Relaxed structures from a DFT study of an O vacancy near the interface of amorphous HfO2 on amorphous InGaZnO4

They can include metastable forms and reference structures, such as a clean host or a free molecule. Learned potentials proposed many of the starting structures, and made any amorphous part.

A reaction's end (Ga20HHf40In20O159Zn20, charge +1), relaxed in HSE06:
260
Lattice="11 0 0 0 11 0 0 0 26.3517" pbc="T T T"
Zn 6.342 4.964 0.101
O 6.072 8.39 0.128
H 8.363 3.885 0.204
In 1.702 9.324 0.278
O 4.397 5.62 0.407
O 5.096 0.111 0.498
In 9.275 1.595 0.534
O 3.43 8.245 0.61
Ga 0.687 4.25 0.77
O 10.232 5.53 0.843
Zn 5.126 2.014 1.058
O 0.152 7.955 1.161
O 7.81 10.016 1.304
Zn 6.919 7.444 1.625
O 7.145 5.416 1.771
In 4.778 9.555 1.795
O 1.794 5.426 1.887
O 0.728 10.294 1.876
In 1.817 1.06 2.001
In 9.712 9.489 1.951
O 0.842 2.928 2.127
Zn 7.249 0.603 2.211
In 3.64 6.562 2.171
O 3.593 2.151 2.251
O 6.593 2.42 2.277
Ga 8.967 5.581 2.337
O 8.696 7.525 2.356
Ga 0.706 6.815 2.521
O 9.221 0.865 2.797
O 5.319 7.758 2.776
O 3.194 10.451 2.831
Zn 2.825 3.794 2.897
O 9.19 3.85 2.941
Zn 6.186 4.149 3.049
O 2.055 7.873 3.09
O 4.446 4.876 3.437
O 5.86 10.813 3.417
Ga 1.647 9.626 3.627
Zn 4.218 0.916 3.734
O 10.486 6.066 3.668
Zn 8.232 2.446 3.869
In 0.05 3.915 3.9
O 10.334 9.276 3.98
O 1.226 0.576 4.136
O 1.95 4.115 4.619
O 7.657 6.037 4.572
In 9.117 7.627 4.601
In 10.189 0.367 4.665
In 5.783 7.212 4.763
Ga 6.823 10.396 4.915
O 6.749 3.294 4.983
O 3.692 6.855 4.966
O 7.274 8.669 5.003
O 8.157 0.673 5.313
O 10.262 2.589 5.271
O 3.727 1.709 5.41
O 2.08 9.427 5.467
In 3.629 4.855 5.551
Ga 7.258 4.816 5.891
In 2.021 0.611 6.134
Zn 5.42 2.158 6.088
Ga 3.016 8.018 6.17
O 5.634 5.606 6.304
O 5.933 0.096 6.367
O 9.911 7.51 6.532
O 10.968 10.725 6.539
O 4.765 8.467 6.754
Zn 0.398 8.781 6.818
Ga 10.648 3.031 7.008
Ga 7.74 0.984 7.145
O 8.329 4.878 7.394
O 1.829 7.419 7.413
O 0.067 4.754 7.468
Ga 4.864 10.133 7.516
O 1.008 1.896 7.649
O 3.301 4.505 7.572
Ga 9.754 6.078 7.622
O 6.477 2.268 7.704
Zn 5.559 6.941 7.742
O 3.126 10.7 7.737
O 9.199 2.161 7.825
Zn 1.748 5.594 8.105
O 8.447 10.591 8.114
In 10.391 0.368 8.473
O 7.191 7.269 8.707
In 7.797 3.468 8.943
O 0.589 9.524 8.867
O 5.749 10.408 9.072
Zn 2.044 2.237 9.196
Ga 4.203 4.524 9.264
O 4.514 6.422 9.274
In 7.556 9.177 9.286
Ga 2.366 9.979 9.289
O 10.239 6.657 9.359
Zn 5.505 1.389 9.47
O 3.943 2.674 9.563
O 6.107 4.473 10.014
O 3.642 8.888 10.009
O 2.404 5.384 10.122
Ga 10.891 8.312 10.089
O 2.171 0.45 10.315
O 7.183 1.953 10.288
O 10.095 0.904 10.429
O 9.001 3.959 10.624
In 6.326 6.587 10.559
Ga 3.16 7.126 10.551
O 9.269 9.011 10.614
Ga 9.617 5.68 10.809
O 1.359 2.734 10.97
O 1.397 7.896 11.073
O 6.481 8.762 11.099
Ga 4.918 9.838 11.103
O 5.057 0.663 11.326
In 8.32 0.667 11.378
Zn 0.656 0.609 11.575
In 3.401 1.83 11.592
Ga 1.71 4.392 11.638
O 8.165 6.424 11.629
Zn 6.782 3.351 11.705
O 0.002 5.192 11.908
O 4.549 6.725 11.883
O 3.494 3.901 12.156
In 9.868 3.229 12.467
In 8.58 8.444 12.549
O 0.294 9.95 12.576
O 4.229 9.406 12.776
O 7.939 2.168 12.901
Ga 4.464 5.21 12.887
Ga 1.056 8.326 12.954
O 8.108 10.509 13.03
O 10.781 1.565 13.212
O 6.185 4.52 13.158
O 2.656 1.011 13.337
O 10.391 7.479 13.333
O 2.013 6.701 13.442
Zn 5.523 8.244 13.465
O 1.181 3.917 13.594
Zn 7.753 5.801 13.704
O 7.228 7.638 13.839
O 9.393 4.607 13.98
Zn 10.267 10.721 13.95
Hf 0.232 5.728 14.108
Zn 3.287 10.316 14.147
Hf 1.439 2.122 14.456
Hf 7.441 0.978 14.633
O 4.259 5.511 14.713
O 1.853 8.855 14.739
O 5.676 2.262 15.083
Hf 2.995 7.134 15.249
O 4.714 8.211 15.303
Hf 5.675 4.239 15.393
O 8.978 10.895 15.407
O 0.672 0.311 15.528
O 8.461 2.363 15.724
O 7.343 5.211 15.664
O 6.099 10.847 15.726
O 2.895 2.612 15.839
O 1.654 5.664 15.811
O 0.126 2.784 15.934
O 10.211 6.03 15.89
O 3.37 10.727 16.063
Hf 9.191 4.288 16.165
Hf 4.534 1.264 16.523
Hf 10.021 1.165 16.578
Hf 5.827 9.05 16.748
Hf 1.324 9.727 16.689
O 7.518 8.099 16.902
O 2.411 7.853 17.123
O 10.816 8.273 17.114
O 5.403 4.286 17.335
Hf 0.609 6.415 17.413
Hf 1.768 3.349 17.455
O 10.888 4.343 17.618
O 10.446 10.61 17.847
O 8.315 4.632 17.927
O 5.096 7.418 17.891
O 5.856 1.479 18.054
Hf 6.731 6.105 18.129
Hf 9.045 8.782 18.098
O 9.342 2.004 18.313
O 3.474 2.274 18.251
O 2.241 10.251 18.348
O 2.112 5.138 18.523
O 5.098 9.932 18.513
O 1.033 1.977 18.64
O 7.963 10.423 18.596
Hf 3.542 8.502 18.985
O 8.121 7.193 19.145
Hf 5.219 3.224 19.154
Hf 9.825 3.815 19.269
O 10.606 6.095 19.29
Hf 9.623 0.461 19.634
Hf 2.545 0.845 19.643
Hf 6.29 0.254 19.74
O 5.816 5.307 19.681
O 1.672 7.75 19.669
O 9.981 8.832 19.95
O 6.822 2.522 20.207
Hf 1.396 5.743 20.342
O 4.539 1.273 20.369
O 8.591 4.811 20.456
O 0.457 0.177 20.589
O 4.261 7.605 20.624
O 2.976 9.932 20.61
O 0.427 4.013 20.692
O 9.605 2.269 20.816
O 4.121 3.836 20.76
Hf 9.283 6.711 20.819
O 8.099 0.164 20.948
Hf 0.789 9.113 20.994
O 2.246 1.964 21.37
O 5.989 9.899 21.431
Hf 4.665 5.725 21.55
Hf 7.629 3.557 21.731
O 0.177 6.986 21.731
Hf 0.355 2.224 21.844
O 7.934 7.774 21.851
O 2.556 5.924 21.958
Hf 4.181 9.231 22.219
Hf 4.067 2.333 22.281
O 6.493 5.165 22.263
Hf 7.907 9.728 22.347
O 10.109 9.47 22.481
O 2.067 8.695 22.59
O 8.958 5.476 22.77
O 4.092 0.254 22.87
O 6.109 2.469 22.863
O 4.984 7.358 23.036
O 4.097 4.264 23.192
O 0.545 0.793 23.407
O 8.574 2.91 23.441
Hf 1.538 6.953 23.399
O 0.34 3.358 23.505
Hf 7.274 6.647 23.5
O 7.084 8.683 24.033
O 8.517 10.875 24.035
O 3.189 2.129 24.3
Hf 9.712 4.455 24.343
Hf 10.436 10.266 24.289
O 4.031 9.299 24.478
Hf 7.001 2.231 24.598
O 0.148 5.962 24.568
O 6.195 0.428 24.732
O 2.953 6.312 24.703
O 5.912 5.923 24.848
Hf 4.104 0.259 24.902
O 0.67 8.556 24.899
Hf 1.121 1.989 24.991
Hf 3.765 4.344 25.12
O 8.583 6.382 25.086
Hf 4.59 7.445 25.227
Hf 7.319 9.88 25.643
O 5.432 3.1 25.733
O 8.007 3.905 25.662
Hf 10.2 7.223 25.85
O 9.288 9.088 25.754
O 10.864 0.562 25.869
O 10.585 3.176 25.94
O 2.071 3.677 25.979
O 2.378 0.36 26.099
